Relaxed structures from a DFT study of CH3NH2 adsorbed on Al-terminated RuAl(100)

They can include metastable forms and reference structures, such as a clean host or a free molecule. Learned potentials proposed many of the starting structures, and made any amorphous part.

A slab (Al48CH5NRu36), relaxed in rev-vdW-DF2 with the first 48 atoms held:
91
Lattice="10.7907 0 0 -4.1503 9.9606 0 0 0 25" pbc="T T F"
Al 0 0 6
Al 4.15 0.83 6
Al 8.3 1.66 6
Al 1.66 2.49 6
Al 5.81 3.32 6
Al -0.83 4.15 6
Al 3.32 4.98 6
Al 7.471 5.81 6
Al 0.83 6.64 6
Al 4.98 7.471 6
Al -1.66 8.3 6
Al 2.49 9.131 6
Ru 2.075 0.415 7.496
Ru 6.225 1.245 7.496
Ru -0.415 2.075 7.496
Ru 3.735 2.905 7.496
Ru 7.886 3.735 7.496
Ru 1.245 4.565 7.496
Ru 5.395 5.395 7.496
Ru -1.245 6.225 7.496
Ru 2.905 7.056 7.496
Ru 7.055 7.886 7.496
Ru 0.415 8.716 7.496
Ru 4.565 9.546 7.496
Al 0 0 8.993
Al 4.15 0.83 8.993
Al 8.3 1.66 8.993
Al 1.66 2.49 8.993
Al 5.81 3.32 8.993
Al -0.83 4.15 8.993
Al 3.32 4.98 8.993
Al 7.471 5.81 8.993
Al 0.83 6.64 8.993
Al 4.98 7.471 8.993
Al -1.66 8.3 8.993
Al 2.49 9.131 8.993
Ru 2.075 0.415 10.489
Ru 6.225 1.245 10.489
Ru -0.415 2.075 10.489
Ru 3.735 2.905 10.489
Ru 7.886 3.735 10.489
Ru 1.245 4.565 10.489
Ru 5.395 5.395 10.489
Ru -1.245 6.225 10.489
Ru 2.905 7.056 10.489
Ru 7.055 7.886 10.489
Ru 0.415 8.716 10.489
Ru 4.565 9.546 10.489
Al 0.01 0.003 11.967
Al 4.15 0.83 11.986
Al 8.291 1.657 11.967
Al 1.665 2.487 11.971
Al 5.806 3.313 11.969
Al -0.828 4.148 11.961
Al 3.321 4.971 11.967
Al 7.47 5.81 11.961
Al 0.828 6.651 11.967
Al 4.978 7.471 11.961
Al -1.656 8.307 11.97
Al 2.486 9.134 11.971
Ru -0.422 2.075 13.522
Ru 7.89 3.737 13.521
Ru 1.241 4.574 13.521
Ru 5.395 5.4 13.521
Ru -1.246 6.22 13.518
Ru 2.907 7.049 13.522
Ru 7.05 7.883 13.518
Ru 4.574 9.545 13.521
Ru 2.087 0.418 13.556
Ru 6.215 1.241 13.555
Ru 3.735 2.894 13.555
Ru 0.413 8.727 13.556
Al 0.01 0 14.789
Al 8.293 1.658 14.786
Al 1.645 2.503 14.782
Al 5.819 3.333 14.775
Al -0.829 4.149 14.789
Al 3.321 4.972 14.786
Al 7.47 5.81 14.787
Al 0.827 6.65 14.789
Al 4.979 7.471 14.789
Al -1.671 8.284 14.779
Al 2.507 9.122 14.783
Al 4.157 0.841 14.919
N 4.056 0.698 16.997
H 3.046 0.679 17.194
H 0.252 9.712 17.199
H 5.809 1.689 17.608
H 4.337 2.693 17.604
C 4.737 1.7 17.849
H 4.597 1.499 18.921

A slab (Al48CH5NRu36), relaxed in rev-vdW-DF2 with the first 48 atoms held:
91
Lattice="10.7907 0 0 -4.1503 9.9606 0 0 0 25" pbc="T T F"
Al 0 0 6
Al 4.15 0.83 6
Al 8.3 1.66 6
Al 1.66 2.49 6
Al 5.81 3.32 6
Al -0.83 4.15 6
Al 3.32 4.98 6
Al 7.471 5.81 6
Al 0.83 6.64 6
Al 4.98 7.471 6
Al -1.66 8.3 6
Al 2.49 9.131 6
Ru 2.075 0.415 7.496
Ru 6.225 1.245 7.496
Ru -0.415 2.075 7.496
Ru 3.735 2.905 7.496
Ru 7.886 3.735 7.496
Ru 1.245 4.565 7.496
Ru 5.395 5.395 7.496
Ru -1.245 6.225 7.496
Ru 2.905 7.056 7.496
Ru 7.055 7.886 7.496
Ru 0.415 8.716 7.496
Ru 4.565 9.546 7.496
Al 0 0 8.993
Al 4.15 0.83 8.993
Al 8.3 1.66 8.993
Al 1.66 2.49 8.993
Al 5.81 3.32 8.993
Al -0.83 4.15 8.993
Al 3.32 4.98 8.993
Al 7.471 5.81 8.993
Al 0.83 6.64 8.993
Al 4.98 7.471 8.993
Al -1.66 8.3 8.993
Al 2.49 9.131 8.993
Ru 2.075 0.415 10.489
Ru 6.225 1.245 10.489
Ru -0.415 2.075 10.489
Ru 3.735 2.905 10.489
Ru 7.886 3.735 10.489
Ru 1.245 4.565 10.489
Ru 5.395 5.395 10.489
Ru -1.245 6.225 10.489
Ru 2.905 7.056 10.489
Ru 7.055 7.886 10.489
Ru 0.415 8.716 10.489
Ru 4.565 9.546 10.489
Al 0.01 0.003 11.966
Al 4.151 0.83 11.986
Al 8.291 1.658 11.968
Al 1.665 2.487 11.97
Al 5.806 3.313 11.97
Al -0.827 4.149 11.961
Al 3.321 4.97 11.966
Al 7.471 5.81 11.961
Al 0.829 6.65 11.967
Al 4.978 7.472 11.96
Al -1.655 8.307 11.97
Al 2.485 9.134 11.97
Ru -0.423 2.074 13.524
Ru 7.89 3.738 13.52
Ru 1.243 4.573 13.524
Ru 5.397 5.401 13.518
Ru -1.246 6.221 13.52
Ru 2.909 7.047 13.52
Ru 7.051 7.882 13.518
Ru 4.574 9.546 13.52
Ru 2.087 0.417 13.555
Ru 6.214 1.242 13.556
Ru 3.738 2.894 13.554
Ru 0.414 8.727 13.556
Al 0.009 -0.001 14.786
Al 8.291 1.658 14.789
Al 1.645 2.5 14.776
Al 5.818 3.336 14.781
Al -0.828 4.149 14.79
Al 3.325 4.972 14.786
Al 7.471 5.811 14.787
Al 0.828 6.65 14.789
Al 4.979 7.471 14.789
Al -1.671 8.287 14.781
Al 2.509 9.118 14.78
Al 4.14 0.837 14.918
N 4.289 0.742 16.997
H 5.229 1.107 17.195
H 0.176 9.695 17.199
H 2.29 0.991 17.61
H 3.268 2.481 17.602
C 3.277 1.411 17.849
H 3.485 1.28 18.921
